Relaxed point defects in Ti3Al19Zr2Sc4 (Pmmm)

Each is one defect in a periodic cell, named by the atoms that it adds and removes. Nearby atoms may have rearranged, and its site needn't be the most stable one. Unless it was free, the lattice is the bulk crystal's, which may come from another functional.

One interstitial H atom (Al38HSc8Ti6Zr4, net moment 0.3 μB), relaxed in r2SCAN with the lattice free:
57
Lattice="-4.0632 -4.0989 0 -8.1263 0 0 20.3158 0 -28.6791" pbc="T T T"
Ti 14.222 -0.003 -26.754
Al 12.194 -2.057 -26.701
Al 16.25 -2.057 -26.701
Ti 18.285 -0.011 -26.743
Al 10.159 -2.059 -24.722
Al 14.222 -2.056 -24.723
Zr 12.191 -0.008 -24.528
Zr 16.253 -0.008 -24.528
Al 8.127 -2.057 -22.523
Al 12.191 -2.057 -22.523
Al 10.159 -0.007 -22.53
Al 14.222 -0.009 -22.528
Al 6.096 -2.057 -20.483
Al 10.159 -2.058 -20.483
Sc 8.127 -0.008 -20.495
Sc 12.191 -0.008 -20.495
Al 4.064 -2.057 -18.441
Al 8.127 -2.057 -18.441
Al 6.096 -0.008 -18.439
Al 10.159 -0.008 -18.439
Al 2.033 -2.057 -16.387
Al 6.096 -2.057 -16.387
Sc 4.064 -0.008 -16.392
Sc 8.127 -0.008 -16.392
Al 0.001 -2.057 -14.343
Al 4.064 -2.057 -14.343
Al 2.033 -0.008 -14.343
Al 6.096 -0.008 -14.343
Al 2.033 -2.057 -12.299
Al 6.096 -2.057 -12.298
Sc 4.064 -0.008 -12.293
Sc 8.127 -0.008 -12.293
Al 0.001 -2.057 -10.244
Al 4.064 -2.057 -10.244
Al 2.033 -0.008 -10.246
Al 6.096 -0.008 -10.246
Al -2.03 -2.058 -8.202
Al 2.033 -2.057 -8.203
Sc 0.001 -0.008 -8.19
Sc 4.064 -0.008 -8.19
Al -4.062 -2.057 -6.163
Al 0.001 -2.057 -6.163
Al -2.03 -0.008 -6.155
Al 2.033 -0.009 -6.158
Zr -4.063 -0.008 -4.158
Zr 0.002 -0.008 -4.158
Al -6.094 -2.056 -3.963
Al -2.03 -2.059 -3.963
Al -8.122 -2.057 -1.984
Al -4.066 -2.057 -1.984
Ti -6.094 -0.003 -1.932
Ti -2.03 -0.011 -1.943
Al -10.157 -2.119 -0.003
Al -6.094 -2.003 -0.003
H -2.03 -0.073 -0.003
Ti -4.056 -0.007 -0.003
Ti -0.005 -0.007 -0.003
